Relaxed surfaces of MgP2Mn2F2Na2 (P-3m1)

Miller indices refer to the conventional cell with roughly a = 4.0 Å, c = 11.1 Å. A slab's termination, or an adsorbate's site, needn't be the most stable one. Unless it was free, the lattice is the bulk crystal's, which may come from another functional.

A (0001) slab (8 F, 4 Mg, 8 Mn, 8 Na and 8 P atoms), relaxed in r2SCAN with the first 8 atoms held:
36
Lattice="6.9082 0 0 0 7.905 0 0 0 23.8873" pbc="T T F"
P 1.14 1.979 11.292
P 4.594 3.95 11.292
P 1.14 5.932 11.292
P 4.594 7.902 11.292
Mn 5.742 1.987 11.958
Mn 2.288 3.942 11.958
Mn 5.742 5.939 11.958
Mn 2.288 7.894 11.958
Mn 1.159 1.988 7.484
Mn 4.613 3.941 7.484
Mn 1.159 5.941 7.484
Mn 4.613 7.893 7.484
P 5.763 1.977 8.052
P 2.309 3.951 8.052
P 5.763 5.93 8.052
P 2.309 7.904 8.052
Mg 6.905 0.01 9.688
Mg 3.451 1.966 9.688
Mg 6.905 3.963 9.688
Mg 3.451 5.919 9.688
Na 4.579 0.003 14.215
Na 1.125 1.973 14.215
F 5.741 1.979 14.202
F 2.286 3.95 14.202
Na 4.579 3.956 14.215
Na 1.125 5.926 14.215
F 5.741 5.932 14.202
F 2.286 7.902 14.202
F 4.58 0.002 16.479
F 1.126 1.975 16.479
Na 5.74 1.978 16.455
Na 2.285 3.951 16.455
F 4.58 3.954 16.479
F 1.126 5.927 16.479
Na 5.74 5.93 16.455
Na 2.285 7.904 16.455

A (10-11) slab (32 F, 16 Mg, 32 Mn, 32 Na and 32 P atoms), relaxed in r2SCAN with the first 44 atoms held:
144
Lattice="7.905 0 0 0 23.6644 0 0 0 28.0214" pbc="T T F"
P 3.95 0.181 12.274
P 7.902 0.181 12.274
P 1.979 12.014 12.274
P 5.932 12.014 12.274
P 3.95 8.594 12.447
P 7.902 8.594 12.447
P 1.979 20.426 12.447
P 5.932 20.426 12.447
Na 0.002 2.968 13.122
Na 3.955 2.968 13.122
Na 1.974 14.8 13.122
Na 5.927 14.8 13.122
Mn 1.987 0.479 13.567
Mn 5.939 0.479 13.567
Mn 3.942 12.311 13.567
Mn 7.894 12.311 13.567
F 3.951 5.139 13.793
F 7.903 5.139 13.793
F 1.978 16.971 13.793
F 5.931 16.971 13.793
Mg 1.968 9.794 14.011
Mg 5.92 9.794 14.011
Mg 0.009 21.626 14.011
Mg 3.961 21.626 14.011
F 1.978 2.617 14.229
F 5.931 2.617 14.229
F 3.951 14.449 14.229
F 7.903 14.449 14.229
Mn 3.942 7.277 14.454
Mn 7.894 7.277 14.454
Mn 1.987 19.11 14.454
Mn 5.939 19.11 14.454
Na 1.974 4.788 14.899
Na 5.927 4.788 14.899
Na 0.002 16.62 14.899
Na 3.955 16.62 14.899
P 3.95 10.995 15.575
P 7.902 10.995 15.575
P 1.979 22.827 15.575
P 5.932 22.827 15.575
P 1.979 7.575 15.747
P 5.932 7.575 15.747
P 3.95 19.407 15.747
P 7.902 19.407 15.747
Mg 3.767 0.13 7.851
Mg 6.114 11.962 7.851
Mn 3.962 10.373 8.212
Mn 5.92 22.206 8.212
Na 6.149 6.622 8.323
Mn 0.492 10.502 8.267
Na 3.732 18.454 8.323
Mn 1.484 22.334 8.267
Na 2.198 6.48 8.447
Na 7.683 18.312 8.447
F 0.119 5.346 8.622
F 4.196 5.426 8.608
F 1.858 17.178 8.622
F 5.685 17.258 8.608
P 6.21 9.499 8.695
P 3.672 21.332 8.695
P 5.826 0.92 8.85
P 4.055 12.752 8.85
P 1.838 1.019 8.993
P 0.138 12.851 8.993
P 2.23 9.248 9.166
P 7.651 21.081 9.166
Na 5.875 4.046 9.396
Na 4.007 15.878 9.396
Na 1.67 3.963 9.563
Na 0.306 15.795 9.563
Mn 7.751 1.398 10.178
Mn 2.131 13.23 10.178
Mn 3.935 1.508 10.263
Mn 5.946 13.34 10.263
F 5.992 6.34 10.581
F 3.89 18.172 10.581
F 1.989 6.02 10.736
F 7.893 17.852 10.736
F 7.727 3.426 10.883
F 4.016 3.467 10.907
F 2.154 15.258 10.883
F 5.865 15.299 10.907
Mn 5.953 8.375 10.998
Mg 0.004 10.814 10.995
Mg 3.874 10.775 10.982
Mn 3.928 20.207 10.998
Mg 1.973 22.646 10.995
Mg 6.008 22.607 10.982
Mn 1.986 8.086 11.216
Mn 7.895 19.918 11.216
Na 4.049 5.68 11.334
Na 5.832 17.512 11.334
Na 7.853 5.672 11.448
Na 2.028 17.504 11.448
Na 5.981 2.084 16.573
Na 3.901 13.917 16.573
Na 1.88 2.076 16.687
Na 0.097 13.909 16.687
Mn 5.939 11.502 16.805
Mn 3.943 23.334 16.805
Mg 3.956 8.774 17.027
Mg 7.826 8.813 17.039
Mn 2.001 11.213 17.023
Mg 2.055 20.645 17.039
Mg 5.925 20.606 17.027
Mn 7.881 23.046 17.023
F 1.913 4.289 17.115
F 6.107 4.33 17.138
F 0.064 16.121 17.115
F 3.774 16.162 17.138
F 3.94 1.736 17.285
F 5.941 13.568 17.285
F 7.842 1.416 17.44
F 2.039 13.248 17.44
Mn 1.994 6.248 17.759
Mn 6.083 6.358 17.844
Mn 7.887 18.08 17.759
Mn 3.798 18.19 17.844
Na 4.259 3.793 18.459
Na 5.623 15.625 18.459
Na 0.054 3.71 18.625
Na 1.922 15.543 18.625
P 6.183 10.34 18.855
P 3.699 22.172 18.855
P 4.091 6.737 19.029
P 5.791 18.57 19.029
P 0.102 6.836 19.171
P 1.874 18.669 19.171
P 2.257 10.089 19.327
P 7.624 21.921 19.327
F 1.733 2.33 19.413
F 5.81 2.41 19.399
F 0.244 14.162 19.413
F 4.071 14.242 19.399
Na 3.731 1.276 19.574
Na 6.151 13.108 19.574
Na 7.685 1.134 19.699
Na 2.196 12.966 19.699
Mn 4.444 9.086 19.754
Mn 0.009 9.215 19.809
Mn 5.437 20.919 19.754
Mn 1.967 21.047 19.809
Mg 2.161 7.626 20.171
Mg 7.72 19.458 20.171

A (01-13) slab (40 F, 20 Mg, 40 Mn, 40 Na and 40 P atoms), relaxed in r2SCAN:
180
Lattice="7.905 0 0 0 30.6224 0 0 0 27.4172" pbc="T T F"
F 3.95 0.055 7.862
F 7.903 0.055 7.862
F 1.979 15.366 7.862
F 5.931 15.366 7.862
Na 1.974 0.602 8.226
Na 5.926 0.602 8.226
Na 0.002 15.913 8.226
Na 3.955 15.913 8.226
P 0.013 8.899 8.4
P 3.966 8.899 8.4
P 1.963 24.21 8.4
P 5.916 24.21 8.4
Mn 1.964 3.979 8.707
Mn 5.917 3.979 8.707
P 3.928 5.145 8.72
P 7.881 5.145 8.72
Mn 0.012 19.29 8.707
Mn 3.964 19.29 8.707
P 2.001 20.456 8.72
P 5.953 20.456 8.72
Mg 1.985 7.193 8.783
Mg 5.938 7.193 8.783
Mn 1.981 10.092 8.796
Mn 5.933 10.092 8.796
Mg 3.944 22.504 8.783
Mg 7.896 22.504 8.783
Mn 3.948 25.403 8.796
Mn 7.9 25.403 8.796
Na 1.978 13.562 9.006
Na 5.93 13.562 9.006
Na 3.951 28.873 9.006
Na 7.904 28.873 9.006
F 1.965 2.235 9.887
F 5.918 2.235 9.887
F 0.001 14.2 9.911
F 3.954 14.2 9.911
F 0.011 17.546 9.887
F 3.963 17.546 9.887
F 1.975 29.512 9.911
F 5.927 29.512 9.911
Na 3.94 2.872 10.822
Na 7.893 2.872 10.822
Na 1.988 18.183 10.822
Na 5.941 18.183 10.822
P 1.984 11.306 10.859
P 5.937 11.306 10.859
P 3.945 26.618 10.859
P 7.897 26.618 10.859
Mn 3.949 6.054 10.981
Mn 7.901 6.054 10.981
Mn 1.98 21.366 10.981
Mn 5.933 21.366 10.981
Mg 0.016 9.348 11.083
Mg 3.969 9.348 11.083
Mg 1.96 24.66 11.083
Mg 5.912 24.66 11.083
Mn 3.949 12.554 11.326
Mn 7.902 12.554 11.326
Mn 1.979 27.865 11.326
Mn 5.932 27.865 11.326
Na 1.964 0.44 11.492
Na 5.916 0.44 11.492
P 1.99 7.285 11.464
P 5.942 7.285 11.464
Na 0.013 15.751 11.492
Na 3.965 15.751 11.492
P 3.939 22.596 11.464
P 7.892 22.596 11.464
F 3.94 1.22 12.317
F 7.893 1.22 12.317
F 1.989 16.531 12.317
F 5.941 16.531 12.317
F 0.002 4.401 12.489
F 3.954 4.401 12.489
F 1.975 19.712 12.489
F 5.927 19.712 12.489
Na 1.977 5.216 13.389
Na 5.93 5.216 13.389
Na 3.952 20.528 13.389
Na 7.904 20.528 13.389
P 0.006 13.592 13.505
P 3.958 13.592 13.505
P 1.971 28.903 13.505
P 5.923 28.903 13.505
Mn 1.996 8.445 13.551
Mn 5.948 8.445 13.551
Mn 3.933 23.756 13.551
Mn 7.885 23.756 13.551
Mg 1.972 11.647 13.709
Mg 5.925 11.647 13.709
Mg 0.004 26.958 13.709
Mg 3.957 26.958 13.709
P 0.006 9.702 13.912
P 3.958 9.702 13.912
Mn 1.996 14.849 13.866
Mn 5.948 14.849 13.866
P 1.971 25.013 13.912
P 5.923 25.013 13.912
Mn 3.933 30.16 13.866
Mn 7.885 30.16 13.866
Na 3.952 2.766 14.028
Na 7.904 2.766 14.028
Na 1.977 18.077 14.028
Na 5.93 18.077 14.028
F 1.975 3.582 14.929
F 5.927 3.582 14.929
F 0.002 18.893 14.929
F 3.954 18.893 14.929
F 1.989 6.763 15.1
F 5.941 6.763 15.1
F 3.94 22.074 15.1
F 7.893 22.074 15.1
Na 0.013 7.543 15.925
Na 3.965 7.543 15.925
Na 1.964 22.854 15.925
Na 5.916 22.854 15.925
P 3.939 0.698 15.953
P 7.892 0.698 15.953
P 1.99 16.009 15.953
P 5.942 16.009 15.953
Mn 3.949 10.74 16.092
Mn 7.902 10.74 16.092
Mn 1.979 26.051 16.092
Mn 5.932 26.051 16.092
Mg 0.016 13.945 16.334
Mg 3.969 13.945 16.334
Mg 1.96 29.257 16.334
Mg 5.912 29.257 16.334
Mn 1.98 1.928 16.436
Mn 5.933 1.928 16.436
Mn 3.949 17.24 16.436
Mn 7.901 17.24 16.436
Na 1.988 5.11 16.595
Na 5.941 5.11 16.595
P 1.984 11.988 16.558
P 5.937 11.988 16.558
Na 3.94 20.422 16.595
Na 7.893 20.422 16.595
P 3.945 27.299 16.558
P 7.897 27.299 16.558
F 0.011 5.748 17.53
F 3.963 5.748 17.53
F 0.001 9.094 17.507
F 3.954 9.094 17.507
F 1.965 21.059 17.53
F 5.918 21.059 17.53
F 1.975 24.405 17.507
F 5.927 24.405 17.507
Na 1.978 9.732 18.411
Na 5.93 9.732 18.411
Na 3.951 25.043 18.411
Na 7.904 25.043 18.411
Mg 3.944 0.79 18.634
Mg 7.896 0.79 18.634
Mn 1.981 13.202 18.621
Mn 5.933 13.202 18.621
Mg 1.985 16.101 18.634
Mg 5.938 16.101 18.634
Mn 3.948 28.513 18.621
Mn 7.9 28.513 18.621
P 2.001 2.838 18.697
P 5.953 2.838 18.697
Mn 0.012 4.004 18.711
Mn 3.964 4.004 18.711
P 3.928 18.149 18.697
P 7.881 18.149 18.697
Mn 1.964 19.315 18.711
Mn 5.917 19.315 18.711
P 0.013 14.395 19.017
P 3.966 14.395 19.017
P 1.963 29.706 19.017
P 5.916 29.706 19.017
Na 0.002 7.381 19.191
Na 3.955 7.381 19.191
Na 1.974 22.692 19.191
Na 5.926 22.692 19.191
F 1.979 7.928 19.556
F 5.931 7.928 19.556
F 3.95 23.239 19.556
F 7.903 23.239 19.556

A (01-12) slab (16 F, 8 Mg, 16 Mn, 16 Na and 16 P atoms), relaxed in r2SCAN:
72
Lattice="7.905 0 0 0 13.23 0 0 0 26.6267" pbc="T T F"
Mg 3.858 0.972 6.111
P 5.906 1.759 7.041
P 2.026 1.984 7.258
Mn 7.848 2.149 8.399
F 0.015 8.627 8.363
F 3.968 8.596 8.364
Mn 4.073 2.283 8.584
Mn 1.985 0.088 8.708
Mn 5.833 0.065 8.732
Na 1.995 9.177 8.927
Na 5.94 9.171 8.93
Na 0.015 6.589 8.954
Na 3.972 6.575 9.022
P 7.871 0.135 10.025
P 3.902 0.161 10.126
F 1.978 6.896 10.08
F 5.961 6.907 10.09
P 0.004 3.888 10.191
P 3.977 3.928 10.381
Mg 1.966 2.148 10.708
Mg 5.998 2.146 10.77
Mn 1.949 5.053 11.012
Mn 6.01 5.069 11.035
F 1.986 9.979 10.966
F 5.913 9.983 10.965
Na 3.949 10.717 11.54
Na 7.902 10.686 11.498
Na 1.986 8.132 12.033
Na 5.911 8.137 12.038
Mn 3.939 0.47 12.534
Mn 7.902 0.453 12.465
F 7.899 8.528 13.101
P 1.976 1.652 13.222
Mg 3.973 3.609 13.187
F 3.95 8.534 13.157
P 5.95 1.636 13.25
Mg 0.02 3.567 13.439
P 1.998 5.54 13.377
P 5.929 5.524 13.404
F 3.946 11.878 13.526
F 7.902 11.872 13.469
Mn 7.892 6.706 14.093
Mn 3.95 6.723 14.161
Na 1.959 12.27 14.588
Na 5.939 12.274 14.594
Na 3.95 9.72 15.129
Na 7.901 9.689 15.087
Mn 2.058 2.107 15.592
Mn 5.901 2.123 15.615
F 1.96 10.423 15.662
F 5.938 10.427 15.661
Mg 2.046 5.03 15.857
Mg 5.919 5.028 15.919
P 0.025 3.248 16.245
P 3.957 3.288 16.435
F 2.008 0.27 16.537
F 5.931 0.28 16.547
P 7.855 7.015 16.501
P 3.919 7.041 16.602
Na 0.019 0.601 17.605
Na 3.968 0.587 17.672
Na 1.988 11.235 17.697
Na 5.947 11.229 17.7
Mn 1.88 7.111 17.895
Mn 5.937 7.088 17.918
Mn 0.12 4.893 18.043
Mn 3.895 5.028 18.228
F 0.015 11.81 18.263
F 3.968 11.779 18.264
P 5.978 5.192 19.368
P 1.954 5.417 19.586
Mg 7.81 6.204 20.516

A (0001) slab (16 F, 8 Mg, 16 Mn, 16 Na and 16 P atoms), relaxed in r2SCAN with the first 40 atoms held:
72
Lattice="7.905 0 0 0 13.8164 0 0 0 28.4068" pbc="T T F"
Mn 3.942 2.288 11.93
Mn 7.894 2.288 11.93
Mn 1.987 5.742 11.93
Mn 5.939 5.742 11.93
Mn 3.942 9.196 11.93
Mn 7.894 9.196 11.93
Mn 1.987 12.65 11.93
Mn 5.939 12.65 11.93
P 1.979 1.14 12.595
P 5.932 1.14 12.595
P 3.95 4.594 12.595
P 7.902 4.594 12.595
P 1.979 8.048 12.595
P 5.932 8.048 12.595
P 3.95 11.502 12.595
P 7.902 11.502 12.595
Mg 0.009 0 14.203
Mg 3.961 0 14.203
Mg 1.968 3.454 14.203
Mg 5.92 3.454 14.203
Mg 0.009 6.908 14.203
Mg 3.961 6.908 14.203
Mg 1.968 10.362 14.203
Mg 5.92 10.362 14.203
P 3.95 2.314 15.812
P 7.902 2.314 15.812
P 1.979 5.768 15.812
P 5.932 5.768 15.812
P 3.95 9.222 15.812
P 7.902 9.222 15.812
P 1.979 12.676 15.812
P 5.932 12.676 15.812
Mn 1.987 1.166 16.477
Mn 5.939 1.166 16.477
Mn 3.942 4.62 16.477
Mn 7.894 4.62 16.477
Mn 1.987 8.074 16.477
Mn 5.939 8.074 16.477
Mn 3.942 11.528 16.477
Mn 7.894 11.528 16.477
Na 3.948 9.467 7.332
Na 7.901 9.467 7.332
F 1.972 8.742 7.444
F 5.925 8.742 7.444
F 0.001 11.697 7.439
F 3.954 11.697 7.439
Na 1.978 12.48 7.631
Na 5.93 12.48 7.631
Na 1.97 8.299 9.56
Na 5.923 8.299 9.56
Na 0.003 11.509 9.742
Na 3.956 11.509 9.742
F 3.947 9.273 9.761
F 7.899 9.273 9.761
F 1.979 12.458 9.786
F 5.932 12.458 9.786
F 1.979 1.359 18.621
F 5.932 1.359 18.621
F 3.947 4.543 18.645
F 7.899 4.543 18.645
Na 0.003 2.308 18.665
Na 3.956 2.308 18.665
Na 1.97 5.517 18.847
Na 5.923 5.517 18.847
Na 1.978 1.336 20.776
Na 5.93 1.336 20.776
F 0.001 2.12 20.968
F 3.954 2.12 20.968
F 1.972 5.075 20.962
F 5.925 5.075 20.962
Na 3.948 4.35 21.075
Na 7.901 4.35 21.075
